Relaxed point defects in TiHf2O6 (Pbcn)

Each is one defect in a periodic cell, named by the atoms that it adds and removes. Nearby atoms may have rearranged, and its site needn't be the most stable one. Unless it was free, the lattice is the bulk crystal's, which may come from another functional.

O in place of one Ti atom (Hf32O97Ti15, charge -2), loosely relaxed in r2SCAN:
144
Lattice="0 -11.1933 0 0 -5.5966 10.1924 -14.4359 0 0" pbc="T T T"
O -1.253 -0.466 0.132
O -10.657 -6.119 0.241
O -10.962 -8.923 0.307
O -6.151 -8.948 0.341
O -1.06 -6.094 0.293
O -6.155 -3.362 0.34
O -10.969 -3.329 0.251
O -10.646 -0.559 0.291
O -5.932 -6.236 0.544
O -5.991 -0.622 0.531
O -0.998 -8.777 0.621
O -1.223 -3.36 0.574
Hf -12.122 -7.199 1.066
Hf -12.163 -1.662 1.087
Hf -9.577 -10.122 1.164
Hf -9.589 -4.491 1.151
Ti -7.214 -7.409 1.269
Ti -0.001 -4.626 1.265
Ti -7.226 -1.832 1.273
Hf -4.879 -10.118 1.402
O -0.07 -9.6 1.402
Hf -4.839 -4.484 1.394
Hf -2.293 -7.175 1.492
Hf -2.237 -1.582 1.498
O -13.321 -8.852 1.909
O -8.478 -11.824 2.017
O -8.494 -6.234 2
O -13.177 -3.428 1.975
O -3.852 -11.78 2.231
O -8.292 -8.952 2.207
O -3.436 -8.949 2.216
O -13.4 -6.131 2.219
O -8.283 -3.366 2.209
O -13.322 -11.83 2.325
O -3.786 -6.122 2.308
O -3.468 -3.314 2.294
O -10.706 -10.598 2.82
O -11.078 -7.8 2.769
O -1.2 -5.179 2.765
O -10.705 -5.017 2.804
O -10.972 -2.205 2.766
O -6.166 -7.803 2.893
O -6.175 -2.212 2.892
O -1.442 -11.061 3.016
O -5.979 -10.53 3.106
O -1.25 -7.817 3.132
O -5.972 -4.926 3.083
O -1.163 -2.348 3.103
Hf -12.161 -9.455 3.637
Hf -9.604 -12.255 3.701
Ti -0.004 -12.11 3.744
Hf -9.634 -6.659 3.682
Hf -12.096 -3.777 3.687
Ti -7.236 -9.328 3.827
Ti -14.434 -6.55 3.83
Ti -7.228 -3.741 3.83
Hf -4.855 -12.273 3.933
Hf -2.353 -9.518 3.858
Hf -2.336 -3.898 3.905
Hf -4.885 -6.641 3.966
O -8.496 -10.54 4.54
O -13.195 -7.757 4.533
O -8.495 -4.96 4.536
O -13.152 -13.363 4.602
O -8.271 -13.396 4.745
O -13.485 -10.553 4.683
O -8.299 -7.797 4.746
O -13.435 -4.979 4.662
O -3.483 -13.46 4.845
O -3.771 -10.638 4.805
O -3.527 -7.863 4.804
O -3.762 -5.038 4.841
O -10.998 -9.005 5.281
O -10.928 -3.372 5.346
O -10.701 -11.77 5.373
O -10.708 -6.188 5.366
O -1.108 -6.177 5.385
O -6.179 -8.99 5.459
O -6.156 -3.396 5.453
O -5.956 -11.854 5.638
O -0.998 -11.849 5.605
O -1.31 -9.094 5.616
O -1.284 -3.499 5.64
O -5.973 -6.238 5.665
Hf -9.598 -10.132 6.238
Hf -12.08 -12.972 6.275
Hf -12.101 -7.399 6.26
Hf -9.577 -4.56 6.259
Ti -7.204 -13.06 6.372
Ti -0.061 -10.284 6.37
Ti -7.222 -7.46 6.377
Ti -14.39 -4.681 6.354
Hf -2.332 -13.037 6.502
Hf -4.846 -10.165 6.478
Hf -2.363 -7.378 6.455
Hf -4.818 -4.533 6.524
O -13.132 -14.682 7.103
O -8.465 -11.831 7.077
O -13.15 -9.09 7.073
O -8.483 -6.255 7.104
O -13.459 -6.248 7.136
O -8.255 -14.582 7.29
O -13.335 -11.763 7.326
O -8.275 -8.99 7.293
O -3.728 -11.804 7.364
O -3.499 -8.977 7.394
O -3.754 -6.194 7.367
O -3.409 -14.633 7.496
O -10.903 -13.438 7.91
O -10.676 -10.619 7.91
O -10.958 -7.844 7.908
O -10.671 -5.035 7.918
O -6.125 -13.396 7.997
O -6.171 -7.796 8.008
O -1.002 -4.966 7.972
O -1.008 -10.562 8.058
O -1.287 -7.756 8.127
O -1.22 -13.375 8.225
O -5.933 -10.554 8.205
O -5.954 -4.944 8.196
Hf -9.549 -12.231 8.781
Hf -12.111 -9.47 8.812
Hf -9.582 -6.656 8.812
Hf -12.066 -15.067 8.857
Ti -7.203 -14.928 8.918
Ti -0.007 -12.131 8.896
Ti -7.195 -9.342 8.909
Ti -0.006 -6.451 8.988
Hf -4.771 -12.27 9.065
Hf -2.323 -9.337 9.069
Hf -4.832 -6.656 9.06
Hf -2.231 -15.121 9.175
O -8.473 -16.12 9.648
O -13.156 -13.366 9.598
O -13.25 -7.868 9.634
O -8.461 -10.524 9.655
O -13.129 -5.303 9.657
O -8.258 -13.384 9.839
O -3.783 -16.174 9.918
O -13.276 -10.716 9.936
O -3.724 -10.604 9.933
O -8.281 -7.807 9.859
O -3.321 -13.394 9.978
O -3.453 -7.779 9.992

O in place of one Ti atom (Hf32O97Ti15, charge -4), loosely relaxed in r2SCAN:
144
Lattice="0 -11.1933 0 0 -5.5966 10.1924 -14.4359 0 0" pbc="T T T"
O -1.113 -0.692 0.249
O -6.193 -9.01 0.331
O -10.945 -8.929 0.32
O -10.697 -6.113 0.267
O -6.169 -3.415 0.333
O -10.968 -3.308 0.264
O -10.599 -0.571 0.285
O -1.011 -6.147 0.362
O -1.409 -8.995 0.531
O -5.97 -6.26 0.511
O -5.975 -0.676 0.512
O -1.278 -3.434 0.564
Hf -9.529 -10.141 1.125
Hf -9.593 -4.484 1.13
Hf -12.214 -1.526 1.084
Hf -12.1 -7.279 1.2
Ti -7.22 -7.448 1.255
Ti -14.393 -4.573 1.252
Ti -7.208 -1.88 1.265
Hf -4.886 -10.157 1.375
Hf -2.239 -7.434 1.359
Hf -4.821 -4.566 1.367
Hf -2.312 -1.695 1.43
O -13.285 -3.176 1.929
O -8.448 -11.857 1.998
O -13.29 -9.01 2.011
O -13.928 -7.702 1.989
O -8.478 -6.256 1.976
O -8.273 -8.983 2.196
O -3.762 -6.182 2.221
O -8.265 -3.387 2.204
O -3.802 -11.781 2.255
O -3.568 -8.962 2.29
O -3.467 -3.382 2.266
O -13.042 -5.634 2.386
O -13.119 -11.589 2.488
O -11.001 -2.21 2.733
O -10.607 -10.604 2.806
O -11.005 -7.816 2.838
O -1.023 -5.064 2.839
O -10.58 -4.964 2.84
O -6.184 -7.812 2.885
O -6.161 -2.23 2.886
O -1.235 -10.816 3.105
O -5.987 -10.561 3.084
O -5.958 -4.958 3.073
O -1.235 -2.231 3.096
O -1.5 -7.691 3.273
Hf -12.197 -3.878 3.547
Hf -12.158 -9.619 3.649
Hf -9.618 -12.304 3.66
Ti -14.358 -6.563 3.737
Hf -9.596 -6.641 3.683
Ti -0.008 -12.04 3.754
Ti -7.243 -9.361 3.822
Ti -7.214 -3.775 3.822
Hf -4.863 -12.273 3.936
Hf -2.384 -9.451 3.896
Hf -4.818 -6.688 3.879
Hf -2.304 -3.889 3.894
O -8.489 -10.569 4.546
O -13.193 -7.833 4.504
O -13.206 -13.444 4.559
O -8.466 -4.965 4.57
O -8.279 -13.418 4.729
O -8.294 -7.816 4.727
O -3.477 -13.467 4.79
O -3.78 -10.661 4.804
O -13.382 -5.061 4.773
O -3.724 -5.071 4.787
O -13.39 -10.654 4.852
O -3.61 -7.909 4.922
O -10.711 -11.825 5.343
O -11.018 -9.071 5.314
O -11 -3.438 5.287
O -10.691 -6.232 5.378
O -1.043 -6.231 5.409
O -6.148 -3.401 5.43
O -6.217 -9.024 5.451
O -5.977 -11.867 5.631
O -0.995 -11.874 5.584
O -5.961 -6.276 5.601
O -1.291 -3.529 5.645
O -1.311 -9.125 5.666
Hf -12.135 -13.041 6.206
Hf -9.613 -10.183 6.238
Hf -12.124 -7.432 6.22
Hf -9.643 -4.557 6.241
Ti -7.223 -7.456 6.341
Ti -7.239 -13.068 6.353
Ti -0.052 -10.321 6.418
Ti -14.41 -4.748 6.37
Hf -2.357 -13.027 6.468
Hf -4.841 -10.132 6.451
Hf -2.323 -7.38 6.459
Hf -4.826 -4.58 6.452
O -13.159 -14.716 7.135
O -8.503 -11.875 7.092
O -13.168 -9.105 7.107
O -8.488 -6.27 7.084
O -13.422 -6.275 7.195
O -8.267 -14.619 7.251
O -13.355 -11.839 7.348
O -3.745 -11.785 7.32
O -8.304 -9.004 7.279
O -3.5 -14.589 7.371
O -3.511 -8.974 7.407
O -3.73 -6.187 7.353
O -10.922 -13.478 7.875
O -10.693 -10.64 7.918
O -10.964 -7.853 7.887
O -10.678 -5.042 7.936
O -6.189 -13.399 7.988
O -6.184 -7.803 7.98
O -1.003 -5.013 8.03
O -1.024 -10.617 8.076
O -5.966 -10.54 8.147
O -1.288 -7.782 8.147
O -1.26 -13.362 8.189
O -5.951 -4.956 8.154
Hf -9.619 -12.266 8.799
Hf -12.097 -9.451 8.835
Hf -9.583 -6.682 8.783
Hf -12.1 -15.087 8.882
Ti -7.209 -14.944 8.876
Ti -14.427 -12.196 8.932
Ti -7.224 -9.356 8.893
Hf -4.839 -12.242 8.998
Hf -2.332 -9.391 9.033
Hf -4.837 -6.671 9.016
Ti -14.432 -6.477 9.012
Hf -2.318 -15.064 9.112
O -8.451 -16.16 9.61
O -13.131 -13.389 9.631
O -8.475 -10.553 9.632
O -13.231 -7.867 9.622
O -13.076 -16.546 9.788
O -8.3 -13.426 9.832
O -8.285 -7.839 9.844
O -3.784 -16.239 9.91
O -3.521 -13.406 9.9
O -13.312 -10.682 9.906
O -3.757 -10.61 9.87
O -3.492 -7.827 9.957

O in place of one Ti atom (Hf32O97Ti15, charge -6), loosely relaxed in r2SCAN:
144
Lattice="0 -11.1933 0 0 -5.5966 10.1924 -14.4359 0 0" pbc="T T T"
O -1.215 -0.557 0.161
O -10.979 -9.008 0.268
O -10.677 -6.161 0.329
O -1.079 -6.131 0.343
O -10.992 -3.341 0.267
O -6.174 -8.96 0.373
O -6.146 -3.376 0.367
O -10.477 -0.641 0.39
O -1.401 -8.966 0.579
O -5.97 -6.227 0.556
O -1.272 -3.414 0.604
O -5.973 -0.627 0.564
Hf -12.199 -1.587 1.007
Hf -9.583 -10.12 1.158
Hf -12.129 -7.431 1.23
Hf -9.648 -4.502 1.191
Hf -4.819 -10.119 1.34
Ti -7.22 -7.412 1.314
Hf -2.315 -7.426 1.304
Ti -14.423 -4.628 1.293
Ti -7.219 -1.843 1.313
Hf -4.808 -4.523 1.411
Hf -2.274 -1.661 1.432
O -8.477 -6.211 2.042
O -13.194 -3.409 1.981
O -8.419 -11.822 2.068
O -13.064 -8.928 2.08
O -3.781 -11.759 2.245
O -8.245 -8.977 2.204
O -13.363 -6.129 2.196
O -8.276 -3.371 2.22
O -3.559 -8.912 2.336
O -3.758 -6.147 2.276
O -3.459 -3.339 2.305
O -13.306 -11.849 2.366
O -10.977 -2.182 2.754
O -10.644 -10.595 2.851
O -10.88 -7.795 2.863
O -6.186 -7.744 2.938
O -10.7 -4.97 2.877
O -1.055 -5.004 2.874
O -6.149 -2.181 2.931
O -1.29 -10.796 3.124
O -5.94 -10.492 3.087
O -1.268 -7.72 3.099
O -5.957 -4.9 3.103
O -1.232 -2.211 3.117
Hf -9.637 -12.263 3.695
Ti -0.008 -12.005 3.743
Hf -12.129 -9.446 3.662
Hf -12.15 -3.728 3.727
Ti -7.22 -9.323 3.83
Hf -9.586 -6.578 3.754
Ti -14.403 -6.509 3.828
Hf -4.835 -12.192 3.941
Hf -2.331 -9.357 3.934
Hf -4.804 -6.628 3.949
Ti -7.213 -3.725 3.859
Hf -2.294 -3.843 3.952
O -13.146 -13.322 4.611
O -8.461 -10.511 4.582
O -13.149 -7.728 4.568
O -8.486 -4.887 4.618
O -8.237 -13.339 4.746
O -13.403 -4.972 4.723
O -3.468 -13.392 4.829
O -13.421 -10.567 4.774
O -3.758 -10.569 4.828
O -8.277 -7.772 4.758
O -3.756 -4.984 4.835
O -3.47 -7.76 4.906
O -1.069 -6.165 5.33
O -10.859 -3.303 5.306
O -10.678 -11.754 5.387
O -10.939 -8.965 5.392
O -10.694 -6.149 5.431
O -6.168 -8.97 5.473
O -6.164 -3.381 5.481
O -1.008 -11.827 5.631
O -6 -6.224 5.619
O -5.951 -11.822 5.651
O -1.26 -9.023 5.681
O -1.269 -3.471 5.7
Hf -12.089 -12.963 6.301
Hf -9.592 -10.15 6.275
Hf -12.069 -7.398 6.276
Hf -9.646 -4.511 6.342
Ti -7.225 -13.023 6.372
Ti -0.056 -10.283 6.379
Ti -7.217 -7.424 6.376
Hf -2.358 -12.997 6.526
Hf -4.828 -10.101 6.502
Ti -0.028 -4.724 6.533
Hf -4.836 -4.541 6.537
Hf -2.268 -7.238 6.616
O -12.99 -14.686 6.949
O -8.478 -11.846 7.142
O -13.139 -9.092 7.082
O -8.483 -6.226 7.119
O -13.446 -6.278 7.184
O -8.268 -14.564 7.301
O -8.297 -8.974 7.318
O -3.94 -6.262 7.323
O -3.433 -14.626 7.412
O -13.342 -11.773 7.369
O -3.758 -11.764 7.364
O -3.475 -8.944 7.423
O -1.549 -5.536 7.638
O -10.936 -13.463 7.95
O -10.691 -10.632 7.947
O -6.162 -13.381 8.007
O -10.972 -7.823 7.973
O -6.199 -7.786 8.014
O -10.726 -5.034 7.984
O -1.046 -10.631 8.051
O -1.269 -13.344 8.227
O -5.966 -10.509 8.189
O -1.197 -7.897 8.216
O -5.982 -4.923 8.222
O -14.402 -15.573 8.617
Hf -9.635 -12.253 8.848
Hf -12.151 -9.458 8.834
Hf -9.58 -6.638 8.829
Hf -12.327 -15.148 8.885
Ti -7.213 -14.897 8.933
Ti -0.002 -12.134 8.949
Ti -7.231 -9.326 8.944
Ti -0.004 -6.397 8.992
Hf -2.082 -15.181 9.082
Hf -4.844 -12.231 9.05
Hf -2.3 -9.401 9.061
Hf -4.854 -6.667 9.072
O -8.461 -16.107 9.649
O -13.31 -7.941 9.63
O -13.179 -13.359 9.659
O -8.493 -10.504 9.688
O -3.748 -16.224 9.881
O -8.28 -13.375 9.874
O -3.543 -13.437 9.898
O -13.359 -10.676 9.888
O -3.752 -10.611 9.92
O -8.246 -7.785 9.864
O -12.836 -5.605 9.929
O -3.479 -7.821 9.978

O in place of one Ti atom (Hf32O97Ti15, charge -1, atomic moments summing to 0.9 μB), loosely relaxed in r2SCAN:
144
Lattice="0 -11.1933 0 0 -5.5966 10.1924 -14.4359 0 0" pbc="T T T"
O -1.234 -0.503 0.145
O -10.653 -6.108 0.234
O -10.965 -3.332 0.25
O -11.011 -8.933 0.338
O -6.146 -8.944 0.336
O -1.046 -6.143 0.317
O -6.153 -3.349 0.335
O -10.656 -0.555 0.292
O -5.933 -6.236 0.549
O -5.981 -0.617 0.539
O -0.917 -8.872 0.631
O -1.231 -3.393 0.566
Hf -12.085 -7.171 1.052
Hf -12.151 -1.669 1.102
Hf -9.577 -10.115 1.158
Hf -9.577 -4.48 1.152
O -0.004 -9.65 1.293
Ti -7.216 -7.411 1.27
Ti -0.002 -4.638 1.268
Ti -7.223 -1.824 1.275
Hf -4.878 -10.108 1.403
Hf -4.852 -4.476 1.39
Hf -2.336 -7.162 1.505
Hf -2.255 -1.603 1.469
O -13.471 -8.907 1.911
O -8.48 -11.818 2.012
O -8.497 -6.233 1.996
O -13.183 -3.437 1.987
O -3.82 -11.76 2.241
O -8.299 -8.946 2.212
O -3.416 -8.943 2.206
O -13.401 -6.164 2.214
O -8.28 -3.356 2.213
O -13.297 -11.81 2.33
O -3.784 -6.11 2.313
O -3.476 -3.319 2.296
O -10.694 -10.605 2.822
O -11.106 -7.816 2.77
O -1.18 -5.151 2.79
O -10.712 -5.029 2.79
O -10.965 -2.221 2.773
O -6.16 -7.806 2.888
O -6.168 -2.21 2.889
O -1.346 -10.944 2.998
O -5.971 -10.529 3.102
O -1.25 -7.81 3.109
O -5.971 -4.927 3.086
O -1.19 -2.295 3.098
Hf -9.592 -12.266 3.699
Ti -14.431 -12.097 3.743
Hf -12.096 -9.48 3.712
Hf -9.639 -6.664 3.675
Hf -12.089 -3.785 3.696
Ti -7.233 -9.327 3.827
Ti -14.431 -6.544 3.834
Ti -7.233 -3.742 3.828
Hf -4.849 -12.266 3.931
Hf -2.358 -9.499 3.882
Hf -2.346 -3.877 3.909
Hf -4.896 -6.64 3.973
O -8.487 -10.544 4.539
O -13.191 -7.772 4.516
O -8.501 -4.96 4.53
O -13.155 -13.361 4.595
O -8.269 -13.402 4.748
O -13.451 -10.568 4.715
O -8.3 -7.798 4.741
O -13.425 -4.992 4.673
O -3.474 -13.445 4.845
O -3.766 -10.637 4.811
O -3.516 -7.842 4.802
O -3.76 -5.033 4.839
O -10.981 -9.005 5.301
O -10.704 -11.763 5.36
O -10.71 -6.187 5.358
O -1.096 -6.185 5.392
O -10.934 -3.372 5.357
O -6.177 -8.987 5.455
O -6.159 -3.393 5.452
O -5.952 -11.855 5.639
O -1.007 -11.833 5.58
O -1.297 -9.081 5.626
O -1.284 -3.484 5.643
O -5.974 -6.237 5.667
Hf -9.574 -10.151 6.248
Hf -12.078 -12.965 6.271
Hf -12.104 -7.38 6.261
Hf -9.576 -4.562 6.258
Ti -7.194 -13.065 6.37
Ti -0.053 -10.278 6.375
Ti -7.234 -7.464 6.374
Ti -14.399 -4.675 6.355
Hf -2.329 -13.006 6.494
Hf -4.853 -10.164 6.481
Hf -2.364 -7.371 6.461
Hf -4.844 -4.548 6.508
O -13.144 -14.673 7.1
O -8.463 -11.83 7.073
O -13.152 -9.078 7.076
O -8.487 -6.256 7.103
O -13.447 -6.235 7.158
O -8.261 -14.578 7.292
O -13.344 -11.773 7.329
O -8.276 -8.986 7.294
O -3.728 -11.8 7.375
O -3.498 -8.974 7.386
O -3.746 -6.18 7.381
O -3.431 -14.624 7.471
O -10.917 -13.424 7.923
O -10.676 -10.619 7.908
O -10.968 -7.834 7.905
O -10.677 -5.037 7.917
O -6.131 -13.396 8
O -6.173 -7.801 7.999
O -1.02 -4.982 7.962
O -1.015 -10.58 8.058
O -1.283 -7.763 8.134
O -1.229 -13.383 8.233
O -5.934 -10.554 8.209
O -5.961 -4.949 8.197
Hf -12.068 -15.065 8.844
Hf -9.537 -12.233 8.77
Hf -12.101 -9.462 8.811
Hf -9.588 -6.655 8.815
Ti -7.208 -14.927 8.914
Ti -0.009 -12.132 8.899
Ti -7.195 -9.337 8.911
Ti -0.009 -6.471 8.987
Hf -2.306 -15.125 9.086
Hf -4.775 -12.271 9.07
Hf -2.339 -9.355 9.059
Hf -4.847 -6.669 9.058
O -8.482 -16.119 9.646
O -13.167 -13.372 9.626
O -13.238 -7.852 9.642
O -13.171 -16.449 9.675
O -8.462 -10.524 9.651
O -8.272 -13.394 9.848
O -3.787 -16.186 9.914
O -13.277 -10.713 9.93
O -3.721 -10.619 9.945
O -8.282 -7.807 9.859
O -3.311 -13.412 9.98
O -3.461 -7.796 9.981

O in place of one Ti atom (Hf32O97Ti15, charge -3, atomic moments summing to 0.9 μB), loosely relaxed in r2SCAN:
144
Lattice="0 -11.1933 0 0 -5.5966 10.1924 -14.4359 0 0" pbc="T T T"
O -1.165 -0.71 0.189
O -6.147 -8.959 0.338
O -10.884 -8.932 0.254
O -1.045 -6.181 0.318
O -10.665 -6.137 0.288
O -6.159 -3.371 0.341
O -10.976 -3.332 0.265
O -10.606 -0.568 0.313
O -1.332 -8.874 0.483
O -5.947 -6.22 0.539
O -5.979 -0.634 0.516
O -1.258 -3.448 0.574
Hf -12.178 -1.623 1.056
Hf -9.544 -10.123 1.164
O -0.516 -9.683 1.204
Hf -12.098 -7.372 1.226
Hf -9.617 -4.509 1.154
Ti -7.213 -7.406 1.273
Ti -14.431 -4.65 1.26
Ti -7.218 -1.839 1.266
Hf -4.877 -10.132 1.391
Hf -2.366 -7.209 1.43
Hf -4.84 -4.486 1.398
Hf -2.259 -1.657 1.533
O -8.449 -11.83 2.021
O -12.968 -8.924 2.039
O -8.46 -6.217 2.016
O -13.182 -3.434 1.961
O -3.859 -11.789 2.223
O -8.238 -8.972 2.194
O -3.466 -8.955 2.232
O -13.375 -6.143 2.222
O -8.287 -3.365 2.206
O -13.323 -11.844 2.335
O -3.807 -6.133 2.296
O -3.456 -3.351 2.306
O -10.64 -10.606 2.829
O -1.168 -5.161 2.791
O -10.681 -4.98 2.843
O -10.989 -2.185 2.764
O -10.873 -7.784 2.856
O -6.156 -7.795 2.886
O -6.161 -2.212 2.878
O -1.447 -11.075 3.03
O -5.968 -10.527 3.101
O -1.255 -7.806 3.072
O -5.974 -4.919 3.092
O -1.151 -2.365 3.117
Hf -9.611 -12.251 3.687
Ti -14.43 -12.093 3.748
Hf -12.102 -9.454 3.659
Hf -9.567 -6.589 3.736
Hf -12.108 -3.759 3.675
Hf -2.325 -9.506 3.844
Ti -7.231 -9.326 3.826
Ti -14.43 -6.568 3.809
Ti -7.227 -3.718 3.817
Hf -4.863 -12.255 3.934
Hf -2.303 -3.91 3.933
Hf -4.881 -6.654 3.96
O -13.158 -13.364 4.611
O -8.475 -10.525 4.56
O -13.172 -7.731 4.557
O -8.471 -4.904 4.587
O -8.261 -13.365 4.742
O -13.459 -10.569 4.712
O -8.255 -7.777 4.745
O -13.439 -4.963 4.667
O -3.457 -13.423 4.79
O -3.757 -10.625 4.797
O -3.512 -7.852 4.802
O -3.767 -5.037 4.825
O -10.933 -3.349 5.343
O -10.701 -11.759 5.369
O -10.939 -8.965 5.381
O -6.159 -8.964 5.447
O -1.106 -6.169 5.377
O -10.692 -6.15 5.405
O -6.145 -3.356 5.433
O -5.959 -11.827 5.641
O -0.993 -11.823 5.582
O -1.293 -9.082 5.604
O -5.967 -6.232 5.66
O -1.295 -3.489 5.677
Hf -12.08 -12.961 6.276
Hf -9.595 -10.15 6.26
Hf -12.065 -7.389 6.27
Hf -9.601 -4.519 6.291
Ti -7.221 -13.031 6.376
Ti -0.036 -10.274 6.373
Ti -7.228 -7.457 6.388
Hf -2.351 -7.368 6.447
Ti -14.373 -4.688 6.358
Hf -2.346 -12.96 6.454
Hf -4.84 -10.134 6.458
Hf -4.88 -4.551 6.469
O -13.137 -14.679 7.117
O -8.475 -11.843 7.114
O -13.149 -9.083 7.084
O -13.439 -6.227 7.14
O -8.477 -6.243 7.104
O -8.244 -14.574 7.286
O -13.343 -11.778 7.333
O -3.737 -11.756 7.35
O -8.271 -8.977 7.291
O -3.509 -14.556 7.374
O -3.511 -8.941 7.386
O -3.714 -6.149 7.378
O -10.912 -13.447 7.902
O -10.682 -10.629 7.93
O -10.675 -5.024 7.945
O -6.146 -13.379 7.996
O -1.034 -10.583 8.04
O -10.966 -7.822 7.953
O -6.166 -7.784 8.004
O -1.003 -4.978 8.014
O -1.277 -7.774 8.109
O -1.268 -13.35 8.179
O -5.942 -10.521 8.182
O -5.947 -4.936 8.188
Hf -9.598 -12.248 8.832
Hf -12.112 -9.471 8.826
Hf -9.574 -6.642 8.816
Hf -12.097 -15.072 8.888
Ti -7.19 -14.917 8.918
Ti 0.001 -12.159 8.912
Ti -7.212 -9.336 8.92
Hf -2.385 -15.074 8.963
Hf -4.824 -12.216 9.033
Hf -2.327 -9.351 9.048
Hf -4.815 -6.666 9.047
Ti -0.005 -6.48 9.004
O -8.449 -16.123 9.642
O -13.175 -13.384 9.646
O -13.251 -7.886 9.629
O -8.471 -10.519 9.654
O -13.084 -5.355 9.717
O -8.25 -13.382 9.846
O -8.269 -7.804 9.847
O -3.766 -16.192 9.909
O -3.439 -13.378 9.922
O -13.357 -10.669 9.877
O -3.724 -10.602 9.936
O -3.468 -7.805 9.988

O in place of one Ti atom (Hf32O97Ti15, charge -5, atomic moments summing to 0.9 μB), loosely relaxed in r2SCAN:
144
Lattice="0 -11.1933 0 0 -5.5966 10.1924 -14.4359 0 0" pbc="T T T"
O -1.231 -0.582 0.145
O -10.963 -8.997 0.257
O -10.676 -6.165 0.319
O -1.072 -6.141 0.344
O -10.987 -3.351 0.282
O -6.178 -8.966 0.37
O -6.162 -3.383 0.367
O -10.514 -0.637 0.379
O -1.451 -8.978 0.644
O -5.965 -6.235 0.55
O -1.279 -3.419 0.584
O -5.973 -0.635 0.562
Hf -12.187 -1.611 1.068
Hf -9.573 -10.121 1.159
Hf -12.114 -7.434 1.238
Hf -9.63 -4.52 1.18
Ti -7.221 -7.42 1.309
Hf -2.35 -7.397 1.298
Ti -14.434 -4.623 1.284
Ti -7.216 -1.852 1.306
Hf -4.836 -10.117 1.363
Hf -4.829 -4.534 1.398
Hf -2.309 -1.672 1.402
O -8.43 -11.824 2.05
O -8.476 -6.219 2.039
O -13.191 -3.402 1.979
O -13.066 -8.921 2.086
O -8.246 -8.98 2.205
O -13.359 -6.126 2.18
O -8.277 -3.376 2.221
O -3.777 -11.748 2.258
O -3.761 -6.131 2.286
O -3.487 -3.329 2.283
O -13.289 -11.833 2.39
O -3.594 -8.888 2.354
O -10.644 -10.597 2.842
O -10.967 -2.186 2.779
O -10.875 -7.808 2.866
O -6.192 -7.747 2.938
O -10.692 -4.978 2.871
O -1.054 -5 2.871
O -6.159 -2.179 2.93
O -5.953 -10.502 3.097
O -1.28 -7.726 3.083
O -5.96 -4.905 3.106
O -1.254 -2.191 3.087
O -1.26 -10.756 3.153
Hf -9.61 -12.241 3.699
Ti -0.036 -12.003 3.747
Hf -12.132 -9.467 3.666
Hf -12.12 -3.722 3.704
Ti -7.221 -9.319 3.834
Ti -14.415 -6.572 3.76
Hf -9.583 -6.586 3.756
Hf -4.84 -12.2 3.948
Hf -2.359 -9.353 3.94
Hf -2.326 -3.829 3.912
Ti -7.215 -3.727 3.856
Hf -4.808 -6.633 3.953
O -13.159 -13.349 4.608
O -8.469 -10.515 4.582
O -13.157 -7.733 4.568
O -8.488 -4.893 4.615
O -13.392 -4.986 4.693
O -3.473 -13.394 4.838
O -8.251 -13.35 4.75
O -13.403 -10.588 4.802
O -3.768 -10.569 4.825
O -8.274 -7.775 4.762
O -3.75 -4.982 4.833
O -3.458 -7.745 4.916
O -1.04 -6.199 5.302
O -10.911 -3.333 5.346
O -10.686 -11.763 5.386
O -10.95 -8.972 5.397
O -10.698 -6.16 5.431
O -6.164 -8.965 5.47
O -6.166 -3.376 5.479
O -1.002 -11.842 5.627
O -5.983 -6.225 5.634
O -1.264 -3.471 5.636
O -5.959 -11.821 5.654
O -1.263 -9.023 5.678
Hf -12.111 -12.946 6.273
Hf -9.597 -10.15 6.28
Hf -12.079 -7.401 6.282
Ti -14.416 -4.728 6.313
Hf -9.638 -4.52 6.335
Ti -7.224 -13.023 6.373
Ti -0.058 -10.28 6.378
Ti -7.211 -7.421 6.377
Hf -2.345 -13.014 6.536
Hf -4.827 -10.097 6.502
Hf -4.826 -4.525 6.53
Hf -2.25 -7.211 6.602
O -13.117 -14.679 6.99
O -8.488 -11.852 7.139
O -13.158 -9.076 7.102
O -8.485 -6.23 7.122
O -13.402 -6.201 7.21
O -8.28 -14.562 7.31
O -8.293 -8.977 7.315
O -3.869 -6.218 7.349
O -3.422 -14.622 7.417
O -13.343 -11.772 7.372
O -3.747 -11.764 7.357
O -3.468 -8.931 7.402
O -1.399 -5.4 7.626
O -10.971 -13.471 7.935
O -10.697 -10.64 7.949
O -6.164 -13.387 8.001
O -1.064 -10.643 8.044
O -10.967 -7.829 7.969
O -6.189 -7.786 8.008
O -10.723 -5.034 7.98
O -1.227 -13.404 8.227
O -5.961 -10.511 8.188
O -1.208 -7.86 8.203
O -5.975 -4.924 8.212
Hf -9.642 -12.274 8.839
Hf -12.136 -9.456 8.837
Hf -9.578 -6.646 8.83
Hf -12.27 -15.104 8.864
Ti -7.216 -14.905 8.931
Ti -14.432 -12.134 8.948
Ti -7.237 -9.334 8.936
O -14.345 -15.619 8.985
Hf -4.848 -12.23 9.033
Hf -2.315 -9.403 9.04
Ti -14.423 -6.415 8.989
Hf -2.108 -15.182 9.139
Hf -4.861 -6.653 9.06
O -8.462 -16.12 9.648
O -13.281 -7.9 9.646
O -13.158 -13.338 9.656
O -8.488 -10.521 9.674
O -3.758 -16.224 9.905
O -8.285 -13.387 9.872
O -3.537 -13.436 9.879
O -13.377 -10.648 9.875
O -3.746 -10.618 9.918
O -8.256 -7.797 9.861
O -3.499 -7.828 9.957
O -12.813 -5.564 9.96
